Relaxed structures: Fd-3m HfMo2(111) on C2/m Nb6C5(11-1)

4 cells of HfMo2(111) on 3 of Nb6C5(11-1), with [10-1] along [1-10]; the film is strained by +2.7% and −1.9% in the plane and −0.4% along its normal. The learned potential PET-MAD placed the film on the substrate, for up to three pairs of terminations. DFT then relaxed up to 6 Å on each side of the interface, with the rest of the substrate held and the rest of the film rigid, and the same atoms of each slab alone.

The interface (45 C, 24 Hf, 48 Mo and 54 Nb atoms), relaxed in r2SCAN+rVV10:
171
Lattice="5.4718 0 0 0.0119 18.1062 0 0 0 38.4" pbc="T T F"
Nb 1.924 0.559 7.395
Nb 1.013 3.585 7.441
Nb 0.104 6.594 7.395
Nb 4.665 9.621 7.441
Nb 3.756 12.63 7.395
Nb 2.845 15.656 7.441
C 2.772 2.477 7.816
C 1.87 5.474 7.808
C 0.952 8.512 7.816
C 0.05 11.509 7.808
C 4.604 14.547 7.816
C 3.702 17.545 7.808
Nb 3.63 4.371 8.573
Nb 1.81 10.406 8.573
Nb 5.462 16.442 8.573
Nb 4.483 1.333 8.652
Nb 2.663 7.369 8.652
Nb 0.843 13.404 8.652
C 0.929 0.258 9.215
C 5.46 3.283 9.215
C 4.58 6.293 9.215
C 3.641 9.319 9.215
C 2.76 12.328 9.215
C 1.821 15.354 9.215
Nb 1.791 2.151 9.916
Nb 0.839 5.2 9.929
Nb 5.442 8.187 9.916
Nb 4.491 11.236 9.929
Nb 3.622 14.222 9.916
Nb 2.671 17.271 9.929
C 3.657 1.085 10.561
C 1.837 7.12 10.561
C 0.017 13.156 10.561
Nb 4.643 3.012 11.234
Nb 2.823 9.047 11.234
Nb 1.003 15.082 11.234
Nb 0.047 0.023 11.272
Nb 3.699 6.059 11.272
Nb 1.879 12.094 11.272
C 0.9 1.902 11.924
C 0.012 4.931 11.936
C 4.551 7.938 11.924
C 3.664 10.967 11.936
C 2.732 13.973 11.924
C 1.844 17.002 11.936
Nb 2.798 0.834 12.482
Nb 0.978 6.869 12.482
Nb 4.63 12.904 12.482
Nb 1.788 3.818 12.706
Nb 5.44 9.853 12.706
Nb 3.62 15.889 12.706
C 0.917 11.774 13.242
C 0.03 14.82 13.231
C 3.654 2.737 13.294
C 2.734 5.743 13.272
C 1.828 8.77 13.28
C 4.561 17.827 13.268
Nb 4.508 4.59 13.892
Nb 3.534 7.678 13.921
Nb 2.687 10.618 13.873
Nb 1.734 13.706 13.881
Nb 0.86 16.677 13.863
Nb 5.361 1.657 13.951
C 4.546 9.581 14.618
C 2.727 15.635 14.592
C 0.9 3.559 14.654
Nb 4.623 14.571 15.239
Nb 1.904 5.465 15.315
Nb 0.113 11.483 15.254
Nb 3.728 17.549 15.293
Nb 2.761 2.524 15.392
Nb 0.934 8.539 15.355
C 0.947 13.408 15.896
C 5.464 16.45 15.902
C 4.547 1.353 16.029
C 3.641 4.382 15.97
C 2.739 7.406 15.961
C 1.774 10.382 15.996
Nb 3.67 9.343 16.542
Nb 1.885 15.312 16.488
Nb 0.044 3.284 16.623
Nb 2.743 12.295 16.707
Nb 0.815 0.221 16.839
Nb 4.529 6.314 16.774
C 3.632 14.196 17.229
C 4.545 11.246 17.325
C 1.801 2.217 17.434
C 0.907 5.235 17.358
C 5.408 8.22 17.388
C 2.664 17.196 17.358
Nb 5.447 13.127 17.73
Nb 4.437 16.055 17.779
Nb 3.568 0.981 17.919
Nb 1.816 7.098 17.874
Nb 2.749 4.225 17.966
Nb 0.714 10.152 17.996
C 2.03 11.88 18.596
C 3.666 6.061 18.769
C 5.452 17.968 18.76
Mo 4.448 7.9 19.329
Mo 1.631 16.855 19.266
Mo 0.039 5.141 19.351
Mo 1.346 2.622 19.529
Mo 2.894 9.972 19.783
Mo 3.962 12.305 19.868
Mo 4.281 2.994 19.984
Mo 0.097 14.627 20.073
Mo 1.45 7.976 20.25
Mo 4.302 16.97 20.223
Mo 1.193 12.366 20.274
Mo 2.639 0.693 20.518
Hf 2.845 5.488 21.025
Hf 0.023 10.016 21.495
Hf 2.854 14.585 21.539
Hf 0.052 0.947 21.668
Mo 0.041 6.917 21.927
Mo 2.805 2.548 22.095
Mo 2.818 11.526 22.073
Mo 0.201 16.06 22.145
Hf 0.082 4.015 22.428
Hf 2.856 8.482 22.558
Hf 0.03 13.044 22.701
Hf 2.878 17.547 22.849
Mo 4.198 6.235 24.115
Mo 1.464 1.783 24.247
Mo 2.825 4.042 24.18
Mo 1.465 6.251 24.152
Mo 0.095 8.481 24.189
Mo 1.451 10.741 24.223
Mo 4.192 10.74 24.228
Mo 2.824 13.022 24.241
Mo 4.2 1.772 24.273
Mo 1.483 15.287 24.251
Mo 4.215 15.293 24.292
Mo 0.123 17.588 24.281
Hf 0.096 3.995 25.86
Hf 2.835 8.522 25.86
Hf 0.102 13.048 25.86
Hf 2.841 17.575 25.86
Mo 0.095 0.986 26.401
Mo 2.834 5.512 26.401
Mo 0.101 10.039 26.401
Mo 2.84 14.566 26.401
Hf 2.831 2.497 26.918
Hf 0.098 7.024 26.918
Hf 2.837 11.55 26.918
Hf 0.104 16.077 26.918
Mo 1.46 0.25 28.549
Mo 4.203 0.252 28.544
Mo 0.096 2.516 28.53
Mo 1.47 4.778 28.544
Mo 4.199 4.777 28.549
Mo 2.835 7.042 28.53
Mo 1.466 9.303 28.549
Mo 4.209 9.305 28.544
Mo 0.102 11.569 28.53
Mo 1.476 13.831 28.544
Mo 4.205 13.83 28.549
Mo 2.841 16.095 28.53
Hf 2.826 2.524 30.127
Hf 0.093 7.05 30.127
Hf 2.832 11.577 30.127
Hf 0.099 16.103 30.127
Mo 0.09 4.087 30.639
Mo 2.829 8.614 30.639
Mo 0.096 13.14 30.639
Mo 2.835 17.667 30.639
Hf 0.079 1.057 31.059
Hf 2.818 5.583 31.059
Hf 0.085 10.11 31.059
Hf 2.824 14.637 31.059

The strained slab of Fd-3m HfMo2(111) alone (24 Hf and 48 Mo atoms), relaxed in r2SCAN+rVV10:
72
Lattice="5.4718 0 0 0.0119 18.1062 0 0 0 25.6" pbc="T T F"
Mo 2.887 9.892 7.236
Mo 2.826 0.853 7.265
Mo 4.293 3.186 7.342
Mo 1.439 3.263 7.291
Mo 0.151 5.375 7.262
Mo 1.563 7.739 7.339
Mo 4.207 7.785 7.316
Mo 1.46 12.293 7.341
Mo 4.314 12.256 7.325
Mo 0.124 14.448 7.255
Mo 1.605 16.785 7.302
Mo 4.213 16.811 7.331
Hf 0.136 0.932 8.79
Hf 2.88 5.459 8.786
Hf 0.146 9.987 8.795
Hf 2.885 14.512 8.795
Mo 2.873 2.446 9.371
Mo 0.141 6.973 9.376
Mo 2.877 11.502 9.371
Mo 0.15 16.027 9.373
Hf 0.143 3.958 9.915
Hf 2.876 8.488 9.916
Hf 0.143 13.018 9.917
Hf 2.885 17.541 9.916
Mo 1.5 1.698 11.531
Mo 4.247 1.698 11.533
Mo 2.877 3.968 11.541
Mo 1.515 6.225 11.534
Mo 4.238 6.224 11.53
Mo 0.141 8.495 11.544
Mo 1.506 10.753 11.532
Mo 4.252 10.751 11.53
Mo 2.881 13.022 11.544
Mo 1.521 15.278 11.531
Mo 4.246 15.279 11.535
Mo 0.151 17.549 11.543
Hf 0.14 3.967 13.18
Hf 2.879 8.493 13.18
Hf 0.146 13.02 13.18
Hf 2.885 17.546 13.18
Mo 0.139 0.958 13.721
Mo 2.878 5.484 13.721
Mo 0.145 10.011 13.721
Mo 2.884 14.537 13.721
Hf 2.875 2.469 14.238
Hf 0.142 6.996 14.238
Hf 2.881 11.522 14.238
Hf 0.148 16.049 14.238
Mo 0.14 2.487 15.85
Mo 2.879 7.014 15.85
Mo 0.146 11.541 15.85
Mo 2.885 16.067 15.85
Mo 1.504 0.222 15.869
Mo 4.247 0.223 15.864
Mo 1.514 4.75 15.864
Mo 4.243 4.749 15.869
Mo 1.51 9.275 15.869
Mo 4.253 9.276 15.864
Mo 1.52 13.803 15.864
Mo 4.249 13.802 15.869
Hf 2.87 2.495 17.447
Hf 0.138 7.022 17.447
Hf 2.876 11.549 17.447
Hf 0.143 16.075 17.447
Mo 0.134 4.059 17.959
Mo 2.873 8.585 17.959
Mo 0.14 13.112 17.959
Mo 2.879 17.639 17.959
Hf 0.123 1.029 18.379
Hf 2.862 5.555 18.379
Hf 0.129 10.082 18.379
Hf 2.868 14.608 18.379

The interface (45 C, 24 Hf, 48 Mo and 54 Nb atoms), relaxed in r2SCAN+rVV10:
171
Lattice="5.4718 0 0 0.0119 18.1062 0 0 0 38.4" pbc="T T F"
Nb 1.924 0.559 7.457
Nb 1.013 3.585 7.503
Nb 0.104 6.594 7.457
Nb 4.665 9.621 7.503
Nb 3.756 12.63 7.457
Nb 2.845 15.656 7.503
C 2.772 2.477 7.878
C 1.87 5.474 7.87
C 0.952 8.512 7.878
C 0.05 11.509 7.87
C 4.604 14.547 7.878
C 3.702 17.545 7.87
Nb 3.63 4.371 8.635
Nb 1.81 10.406 8.635
Nb 5.462 16.442 8.635
Nb 4.483 1.333 8.714
Nb 2.663 7.369 8.714
Nb 0.843 13.404 8.714
C 0.929 0.258 9.277
C 5.46 3.283 9.277
C 4.58 6.293 9.277
C 3.641 9.319 9.277
C 2.76 12.328 9.277
C 1.821 15.354 9.277
Nb 1.791 2.151 9.978
Nb 0.839 5.2 9.991
Nb 5.442 8.187 9.978
Nb 4.491 11.236 9.991
Nb 3.622 14.222 9.978
Nb 2.671 17.271 9.991
C 3.657 1.085 10.623
C 1.837 7.12 10.623
C 0.017 13.156 10.623
Nb 0.047 0.023 11.334
Nb 4.643 3.012 11.296
Nb 3.699 6.059 11.334
Nb 2.823 9.047 11.296
Nb 1.879 12.094 11.334
Nb 1.003 15.082 11.296
C 0.9 1.902 11.986
C 0.012 4.931 11.998
C 4.551 7.938 11.986
C 3.664 10.967 11.998
C 2.732 13.973 11.986
C 1.844 17.002 11.998
Nb 2.798 0.834 12.544
Nb 0.978 6.869 12.544
Nb 4.63 12.904 12.544
Nb 1.788 3.818 12.768
Nb 5.44 9.853 12.768
Nb 3.62 15.889 12.768
C 3.664 2.736 13.344
C 2.738 5.736 13.314
C 1.833 8.781 13.304
C 0.901 11.79 13.326
C 0.025 14.809 13.332
C 4.574 17.818 13.329
Nb 2.663 10.635 13.923
Nb 0.879 16.658 13.942
Nb 5.378 1.65 14.003
Nb 4.511 4.589 13.952
Nb 3.53 7.67 13.954
Nb 1.732 13.71 13.995
C 0.914 3.54 14.708
C 4.51 9.607 14.651
C 2.75 15.626 14.696
Nb 1.894 5.443 15.336
Nb 0.906 8.546 15.311
Nb 0.053 11.514 15.324
Nb 2.813 2.502 15.448
Nb 4.629 14.578 15.38
Nb 3.778 17.529 15.358
C 4.631 1.352 16.048
C 2.693 7.403 15.956
C 1.732 10.42 15.987
C 0.928 13.43 16.029
C 0.053 16.445 15.986
C 3.616 4.36 16.065
Nb 3.615 9.332 16.534
Nb 1.921 15.322 16.622
Nb 0.086 3.297 16.683
Nb 0.988 0.231 16.824
Nb 4.47 6.302 16.751
Nb 2.59 12.3 16.98
C 1.919 2.164 17.444
C 0.862 5.225 17.432
C 5.336 8.213 17.371
C 4.357 11.174 17.518
C 3.609 14.252 17.523
C 2.781 17.229 17.47
Nb 1.685 7.15 17.791
Nb 5.325 13.039 17.849
Nb 0.634 10.078 17.885
Nb 4.575 16.237 17.887
Nb 3.8 1.007 17.958
Nb 2.663 4.153 18.041
C 3.556 6.263 18.63
C 0.185 18.002 18.737
C 1.587 11.91 18.853
Mo 1.842 16.786 19.483
Hf 1.513 1.562 19.625
Hf 5.302 5.422 19.617
Hf 2.907 10.245 19.615
Hf 4.944 14.729 20.102
Mo 4.529 2.777 20.17
Mo 5.386 11.623 20.205
Mo 2.647 7.019 20.262
Hf 2.296 13.196 20.642
Hf 5.404 8.594 20.713
Hf 4.671 17.802 20.753
Hf 2.336 4.203 21.028
Mo 2.079 17.756 22.205
Mo 0.888 15.555 22.315
Mo 3.51 15.554 22.323
Mo 0.736 1.905 22.419
Mo 3.459 1.883 22.385
Mo 5.035 4.154 22.393
Mo 1.043 6.447 22.411
Mo 3.808 6.436 22.409
Mo 2.461 8.696 22.37
Mo 1.056 10.93 22.364
Mo 3.783 10.952 22.352
Mo 5.067 13.237 22.404
Hf 5.109 8.7 23.986
Hf 2.309 13.231 23.957
Hf 4.952 17.741 23.965
Hf 2.3 4.161 24.06
Mo 2.252 1.128 24.538
Mo 2.342 10.209 24.532
Mo 5.011 14.739 24.531
Mo 5.061 5.684 24.555
Hf 5.031 2.662 25.084
Hf 2.298 7.189 25.084
Hf 5.037 11.716 25.084
Hf 2.304 16.242 25.084
Mo 0.927 0.411 26.704
Mo 3.663 0.409 26.704
Mo 2.296 2.671 26.692
Mo 0.93 4.936 26.704
Mo 3.666 4.938 26.704
Mo 5.035 7.197 26.692
Mo 0.933 9.464 26.704
Mo 3.668 9.462 26.704
Mo 2.302 11.724 26.692
Mo 0.936 13.989 26.704
Mo 3.672 13.991 26.704
Mo 5.041 16.25 26.692
Hf 5.032 2.673 28.298
Hf 2.299 7.199 28.298
Hf 5.038 11.726 28.298
Hf 2.305 16.252 28.298
Mo 2.299 4.218 28.846
Mo 5.037 8.745 28.846
Mo 2.304 13.271 28.846
Mo 5.043 17.798 28.846
Hf 2.3 1.188 29.413
Hf 5.039 5.715 29.413
Hf 2.306 10.242 29.413
Hf 5.045 14.768 29.413
Mo 0.89 3.386 30.832
Mo 3.736 3.435 30.831
Mo 3.629 7.912 30.832
Mo 1.003 7.961 30.831
Mo 0.896 12.439 30.832
Mo 3.742 12.488 30.831
Mo 1.009 17.014 30.831
Mo 3.635 16.965 30.832
Mo 4.991 1.231 31.01
Mo 2.258 5.757 31.01
Mo 4.997 10.284 31.01
Mo 2.264 14.81 31.01

The strained slab of Fd-3m HfMo2(111) alone (24 Hf and 48 Mo atoms), relaxed in r2SCAN+rVV10:
72
Lattice="5.4718 0 0 0.0119 18.1062 0 0 0 25.6" pbc="T T F"
Hf 2.278 1.103 7.202
Hf 5.017 5.629 7.202
Hf 2.284 10.156 7.202
Hf 5.023 14.683 7.202
Mo 5.016 2.609 7.655
Mo 2.283 7.136 7.655
Mo 5.022 11.662 7.655
Mo 2.289 16.189 7.655
Hf 2.281 4.139 8.197
Hf 5.02 8.665 8.197
Hf 2.287 13.192 8.197
Hf 5.026 17.719 8.197
Mo 0.915 1.884 9.736
Mo 3.643 1.883 9.736
Mo 0.91 6.41 9.736
Mo 3.654 6.41 9.736
Mo 0.921 10.937 9.736
Mo 3.649 10.936 9.736
Mo 0.916 15.463 9.736
Mo 3.66 15.464 9.736
Mo 5.017 4.151 9.753
Mo 2.284 8.678 9.753
Mo 5.023 13.204 9.753
Mo 2.29 17.731 9.753
Hf 2.281 4.155 11.361
Hf 5.02 8.681 11.361
Hf 2.287 13.208 11.361
Hf 5.026 17.734 11.361
Mo 2.279 1.142 11.885
Mo 5.018 5.668 11.885
Mo 2.285 10.195 11.885
Mo 5.024 14.721 11.885
Hf 5.016 2.65 12.441
Hf 2.283 7.177 12.441
Hf 5.022 11.703 12.441
Hf 2.289 16.23 12.441
Mo 2.281 2.658 14.05
Mo 5.02 7.185 14.05
Mo 2.287 11.711 14.05
Mo 5.026 16.238 14.05
Mo 0.912 0.399 14.061
Mo 3.648 0.397 14.062
Mo 0.915 4.923 14.062
Mo 3.651 4.925 14.061
Mo 3.654 9.45 14.062
Mo 0.918 9.452 14.061
Mo 0.921 13.976 14.062
Mo 3.657 13.978 14.061
Hf 5.017 2.66 15.655
Hf 2.284 7.187 15.655
Hf 5.023 11.713 15.655
Hf 2.29 16.24 15.655
Mo 2.284 4.206 16.203
Mo 5.023 8.733 16.203
Mo 2.29 13.259 16.203
Mo 5.029 17.786 16.203
Hf 2.285 1.176 16.77
Hf 5.024 5.702 16.77
Hf 2.292 10.229 16.77
Hf 5.03 14.756 16.77
Mo 0.875 3.373 18.189
Mo 3.721 3.422 18.189
Mo 0.988 7.949 18.189
Mo 3.614 7.9 18.189
Mo 0.881 12.426 18.189
Mo 3.727 12.475 18.189
Mo 0.994 17.002 18.189
Mo 3.62 16.953 18.189
Mo 4.976 1.218 18.368
Mo 2.243 5.745 18.368
Mo 4.982 10.271 18.368
Mo 2.249 14.798 18.368

The interface (45 C, 24 Hf, 48 Mo and 54 Nb atoms), relaxed in r2SCAN+rVV10:
171
Lattice="5.4718 0 0 0.0119 18.1062 0 0 0 38.4" pbc="T T F"
C 4.823 4.699 7.077
C 3.003 10.735 7.077
C 1.183 16.77 7.077
Nb 1.939 0.471 7.781
Nb 1.002 3.648 7.825
Nb 0.119 6.507 7.781
Nb 4.654 9.684 7.825
Nb 3.771 12.542 7.781
Nb 2.834 15.719 7.825
C 2.785 2.436 8.226
C 0.965 8.472 8.226
C 4.617 14.507 8.226
C 1.862 5.487 8.307
C 0.042 11.523 8.307
C 3.694 17.558 8.307
Nb 3.74 4.37 8.759
Nb 1.92 10.405 8.759
Nb 0.1 16.441 8.759
Nb 4.485 1.337 9.111
Nb 2.665 7.372 9.111
Nb 0.845 13.408 9.111
C 0.954 0.258 9.643
C 0.025 3.286 9.638
C 4.605 6.293 9.643
C 3.676 9.322 9.638
C 2.785 12.329 9.643
C 1.857 15.357 9.638
Nb 1.797 2.129 10.329
Nb 5.448 8.165 10.329
Nb 3.628 14.2 10.329
Nb 0.848 5.211 10.396
Nb 4.5 11.246 10.396
Nb 2.68 17.281 10.396
C 3.677 1.092 11.005
C 1.857 7.127 11.005
C 0.037 13.162 11.005
Nb 0.063 0.046 11.74
Nb 4.676 3.001 11.688
Nb 3.715 6.082 11.74
Nb 2.857 9.037 11.688
Nb 1.895 12.117 11.74
Nb 1.037 15.072 11.688
C 0.923 1.913 12.365
C 0.032 4.936 12.374
C 4.574 7.948 12.365
C 3.684 10.971 12.374
C 2.754 13.983 12.365
C 1.864 17.007 12.374
Nb 2.798 0.834 12.929
Nb 0.978 6.869 12.929
Nb 4.63 12.904 12.929
Nb 1.788 3.818 13.153
Nb 5.44 9.853 13.153
Nb 3.62 15.889 13.153
C 3.67 2.755 13.703
C 2.738 5.755 13.72
C 1.857 8.779 13.706
C 0.914 11.785 13.712
C 0.026 14.794 13.735
C 4.588 17.823 13.663
Nb 4.519 4.604 14.336
Nb 2.696 10.642 14.321
Nb 0.887 16.651 14.313
Nb 5.384 1.653 14.352
Nb 3.568 7.678 14.364
Nb 1.746 13.706 14.39
C 0.895 3.576 15.083
C 4.568 9.594 15.057
C 2.729 15.603 15.067
Nb 3.764 17.537 15.642
Nb 2.772 2.511 15.752
Nb 1.946 5.492 15.779
Nb 0.972 8.547 15.759
Nb 0.083 11.517 15.767
Nb 4.588 14.54 15.771
C 0.013 16.43 16.321
C 4.567 1.361 16.374
C 3.65 4.389 16.446
C 2.779 7.403 16.406
C 1.825 10.432 16.369
C 0.871 13.415 16.493
Nb 0.011 3.287 17.015
Nb 3.707 9.335 16.972
Nb 1.857 15.345 17.049
Nb 0.914 0.209 17.094
Nb 2.679 12.34 17.19
Nb 4.541 6.296 17.313
C 2.732 17.27 17.615
C 1.806 2.142 17.681
C 5.475 8.229 17.774
C 4.532 11.221 17.807
C 0.935 5.25 17.868
C 3.533 14.227 18.035
Nb 3.578 0.975 18.241
Nb 4.499 16.206 18.174
Nb 2.62 4.05 18.349
Nb 1.838 7.211 18.326
Nb 0.867 10.119 18.297
Nb 5.306 13.124 18.46
Mo 1.095 1.673 19.586
Mo 4.811 8.206 19.827
Mo 3.712 10.729 19.785
Mo 2.364 13.106 19.947
Mo 0.589 5.686 20.051
Mo 0.942 15.352 20.229
Mo 4.196 2.506 20.278
Mo 3.489 5.968 20.274
Mo 3.679 15.221 20.335
Mo 5.232 17.694 20.255
Mo 1.044 10.942 20.59
Mo 1.884 3.557 20.958
Hf 2.136 8.424 21.547
Hf 2.45 17.699 21.697
Hf 5.024 13.071 21.772
Hf 4.875 4.106 22.219
Mo 4.914 9.958 22.193
Mo 5.157 1.086 22.298
Mo 2.315 14.569 22.347
Mo 2.147 5.551 22.447
Hf 4.91 7.08 22.834
Hf 2.309 11.54 22.888
Hf 5.093 16.115 22.892
Hf 2.367 2.435 23.2
Mo 0.952 0.22 24.52
Mo 3.695 0.218 24.54
Mo 2.237 7.105 24.517
Mo 0.873 9.308 24.474
Mo 3.617 9.306 24.461
Mo 5.023 11.538 24.492
Mo 0.93 13.818 24.515
Mo 3.678 13.811 24.517
Mo 2.321 16.089 24.513
Mo 5.036 2.482 24.623
Mo 0.893 4.804 24.614
Mo 3.601 4.821 24.659
Hf 2.278 2.516 26.175
Hf 5.017 7.042 26.175
Hf 2.284 11.569 26.175
Hf 5.023 16.095 26.175
Mo 5.016 4.033 26.717
Mo 2.283 8.56 26.717
Mo 5.022 13.086 26.717
Mo 2.289 17.613 26.717
Hf 5.014 1.018 27.233
Hf 2.281 5.545 27.233
Hf 5.02 10.071 27.233
Hf 2.287 14.598 27.233
Mo 2.278 1.036 28.845
Mo 5.017 5.563 28.845
Mo 2.284 10.089 28.845
Mo 5.023 14.616 28.845
Mo 0.91 3.298 28.864
Mo 3.653 3.299 28.859
Mo 0.92 7.825 28.859
Mo 3.649 7.824 28.864
Mo 0.916 12.351 28.864
Mo 3.659 12.352 28.859
Mo 0.926 16.878 28.859
Mo 3.655 16.877 28.864
Hf 5.009 1.044 30.442
Hf 2.276 5.571 30.442
Hf 5.015 10.097 30.442
Hf 2.282 14.624 30.442
Mo 2.272 2.608 30.954
Mo 5.011 7.134 30.954
Mo 2.278 11.661 30.954
Mo 5.017 16.188 30.954
Hf 5 4.104 31.375
Hf 2.268 8.631 31.375
Hf 5.006 13.157 31.375
Hf 2.274 17.684 31.375
